Relaxed surfaces of HfZr7 (P-6m2)

Miller indices refer to the conventional cell with roughly a = 6.5 Å, c = 5.2 Å. A slab's termination, or an adsorbate's site, needn't be the most stable one. Unless it was free, the lattice is the bulk crystal's, which may come from another functional.

A (11-20) slab (3 Hf and 21 Zr atoms), relaxed in RPBE with the first 12 atoms held:
24
Lattice="5.1941 0 0 0 11.2844 0 0 0 23.1497" pbc="T T F"
Zr 2.597 0.832 6.404
Zr 0 2.953 6.403
Zr 2.597 6.452 6.41
Zr 0 8.57 6.4
Zr 2.597 3.813 7.916
Hf 0 5.611 7.924
Zr 2.597 9.446 7.902
Zr 0 11.249 7.917
Zr 2.597 0.937 9.519
Zr 0 2.82 9.512
Zr 2.597 6.579 9.508
Zr 0 8.463 9.515
Hf 0 0.017 11.129
Zr 2.597 3.741 11.137
Zr 0 5.657 11.131
Zr 2.597 9.402 11.136
Zr 2.597 0.959 12.74
Zr 0 2.777 12.745
Zr 2.597 6.61 12.744
Zr 0 8.438 12.735
Zr 2.597 3.648 14.247
Hf 0 5.754 14.217
Zr 0 0.108 14.253
Zr 2.597 9.255 14.264

A (11-20) slab with CO added as an adsorbate (1 C, 6 Hf, 1 O and 42 Zr atoms), relaxed in RPBE with the first 24 atoms held:
50
Lattice="10.3883 0 0 0 11.2844 0 0 0 23.1497" pbc="T T F"
Zr 2.597 0.832 6.404
Zr 7.791 0.832 6.404
Zr 0 2.953 6.403
Zr 5.194 2.953 6.403
Zr 2.597 6.452 6.41
Zr 7.791 6.452 6.41
Zr 0 8.57 6.4
Zr 5.194 8.57 6.4
Zr 2.597 3.813 7.916
Zr 7.791 3.813 7.916
Hf 0 5.611 7.924
Hf 5.194 5.611 7.924
Zr 2.597 9.446 7.902
Zr 7.791 9.446 7.902
Zr 0 11.249 7.917
Zr 5.194 11.249 7.917
Zr 2.597 0.937 9.519
Zr 7.791 0.937 9.519
Zr 0 2.82 9.512
Zr 5.194 2.82 9.512
Zr 2.597 6.579 9.508
Zr 7.791 6.579 9.508
Zr 0 8.463 9.515
Zr 5.194 8.463 9.515
Zr 2.608 3.685 11.114
Zr 5.244 5.63 11.131
Zr 10.339 5.643 11.125
Zr 7.78 9.413 11.136
Hf 5.21 0.067 11.156
Hf 10.375 0.053 11.161
Zr 7.799 3.73 11.177
Zr 2.589 9.475 11.155
Zr 2.606 6.527 12.495
Zr 0.01 8.499 12.717
Zr 5.151 8.511 12.728
Zr 2.601 0.886 12.754
Zr 7.796 1.014 12.756
Zr 0.019 2.815 12.805
Zr 5.194 2.84 12.821
Zr 7.788 6.604 12.782
Zr 5.25 0.065 14.249
Zr 10.34 0.071 14.256
Zr 7.832 3.702 14.281
Hf 0.209 5.91 14.311
Zr 7.796 9.241 14.25
Zr 2.603 3.706 14.35
Hf 4.886 5.915 14.412
Zr 2.624 8.336 14.698
C 2.562 5.958 14.797
O 3.461 6.737 15.781

A (11-20) slab with CO added as an adsorbate (1 C, 6 Hf, 1 O and 42 Zr atoms), relaxed in RPBE with the first 24 atoms held:
50
Lattice="10.3883 0 0 0 11.2844 0 0 0 23.1497" pbc="T T F"
Zr 0 0.113 6.396
Zr 5.194 0.113 6.396
Zr 2.597 3.649 6.402
Zr 7.791 3.649 6.402
Hf 0 5.75 6.427
Hf 5.194 5.75 6.427
Zr 2.597 9.262 6.387
Zr 7.791 9.262 6.387
Zr 2.597 0.969 7.912
Zr 7.791 0.969 7.912
Zr 0 2.771 7.907
Zr 5.194 2.771 7.907
Zr 2.597 6.618 7.902
Zr 7.791 6.618 7.902
Zr 0 8.432 7.909
Zr 5.194 8.432 7.909
Hf 0 0 9.508
Hf 5.194 0 9.508
Zr 2.597 3.761 9.508
Zr 7.791 3.761 9.508
Zr 0 5.644 9.508
Zr 5.194 5.644 9.508
Zr 2.597 9.41 9.508
Zr 7.791 9.41 9.508
Zr 2.618 0.857 11.133
Zr 7.775 0.88 11.146
Zr 5.177 2.821 11.124
Zr 2.634 6.6 11.137
Zr 7.749 6.586 11.128
Zr 0.009 8.519 11.117
Zr 10.38 2.757 11.168
Zr 5.205 8.502 11.167
Hf 10.38 5.676 12.501
Zr 2.558 3.739 12.716
Zr 7.782 3.742 12.694
Hf 5.187 5.625 12.745
Zr 0.01 0.029 12.755
Zr 2.603 9.376 12.826
Zr 7.811 9.418 12.818
Zr 5.202 11.224 12.761
Zr 2.639 0.886 14.24
Zr 5.194 2.985 14.238
Zr 7.761 0.888 14.25
Zr 7.953 6.29 14.316
Zr 5.236 8.526 14.273
Zr 2.293 6.25 14.433
Zr 0.006 8.465 14.35
Zr 0.055 3.783 14.645
C 10.363 6.197 14.776
O 0.774 5.401 15.773

A (11-20) slab with CO added as an adsorbate (1 C, 6 Hf, 1 O and 42 Zr atoms), relaxed in RPBE with the first 24 atoms held:
50
Lattice="10.3883 0 0 0 11.2844 0 0 0 23.1497" pbc="T T F"
Zr 2.597 0.832 6.404
Zr 7.791 0.832 6.404
Zr 0 2.953 6.403
Zr 5.194 2.953 6.403
Zr 2.597 6.452 6.41
Zr 7.791 6.452 6.41
Zr 0 8.57 6.4
Zr 5.194 8.57 6.4
Zr 2.597 3.813 7.916
Zr 7.791 3.813 7.916
Hf 0 5.611 7.924
Hf 5.194 5.611 7.924
Zr 2.597 9.446 7.902
Zr 7.791 9.446 7.902
Zr 0 11.249 7.917
Zr 5.194 11.249 7.917
Zr 2.597 0.937 9.519
Zr 7.791 0.937 9.519
Zr 0 2.82 9.512
Zr 5.194 2.82 9.512
Zr 2.597 6.579 9.508
Zr 7.791 6.579 9.508
Zr 0 8.463 9.515
Zr 5.194 8.463 9.515
Hf 0.011 0.063 11.126
Zr 5.183 5.644 11.119
Zr 2.635 9.436 11.134
Zr 7.746 9.422 11.117
Hf 5.201 0.042 11.171
Zr 2.619 3.68 11.161
Zr 7.771 3.696 11.173
Zr 10.378 5.575 11.164
Zr 10.379 8.508 12.488
Zr 7.786 6.544 12.709
Zr 2.57 6.556 12.706
Zr 5.189 8.455 12.743
Zr 2.599 0.902 12.824
Zr 7.814 0.931 12.808
Zr 5.197 2.746 12.784
Zr 0.003 2.842 12.774
Hf 5.189 5.795 14.21
Zr 5.238 0.062 14.277
Zr 2.628 3.73 14.252
Zr 7.754 3.709 14.267
Zr 7.974 9.079 14.342
Zr 0.015 11.271 14.362
Zr 2.276 9.034 14.47
Hf 0.066 6.564 14.593
C 10.351 9.006 14.79
O 0.729 8.135 15.774

A (11-20) slab (6 Hf and 42 Zr atoms), relaxed in RPBE with the first 24 atoms held:
48
Lattice="10.3883 0 0 0 11.2844 0 0 0 23.1497" pbc="T T F"
Zr 2.597 0.832 6.404
Zr 7.791 0.832 6.404
Zr 0 2.953 6.403
Zr 5.194 2.953 6.403
Zr 2.597 6.452 6.41
Zr 7.791 6.452 6.41
Zr 0 8.57 6.4
Zr 5.194 8.57 6.4
Zr 2.597 3.813 7.916
Zr 7.791 3.813 7.916
Hf 0 5.611 7.924
Hf 5.194 5.611 7.924
Zr 2.597 9.446 7.902
Zr 7.791 9.446 7.902
Zr 0 11.249 7.917
Zr 5.194 11.249 7.917
Zr 2.597 0.937 9.519
Zr 7.791 0.937 9.519
Zr 0 2.82 9.512
Zr 5.194 2.82 9.512
Zr 2.597 6.579 9.508
Zr 7.791 6.579 9.508
Zr 0 8.463 9.515
Zr 5.194 8.463 9.515
Hf 0 0.016 11.128
Hf 5.195 0.015 11.128
Zr 2.597 3.741 11.14
Zr 7.791 3.744 11.138
Zr 0.001 5.658 11.134
Zr 5.193 5.657 11.133
Zr 2.598 9.405 11.133
Zr 7.791 9.404 11.135
Zr 2.599 0.958 12.741
Zr 7.792 0.961 12.742
Zr 5.194 2.779 12.747
Zr 10.386 2.779 12.748
Zr 2.598 6.62 12.747
Zr 7.792 6.614 12.749
Zr 0 8.439 12.737
Zr 5.195 8.438 12.738
Zr 2.596 3.652 14.249
Hf 0.001 5.754 14.219
Hf 5.192 5.752 14.218
Zr 5.195 0.116 14.257
Zr 10.387 0.114 14.254
Zr 7.79 3.649 14.25
Zr 2.598 9.259 14.264
Zr 7.792 9.265 14.263
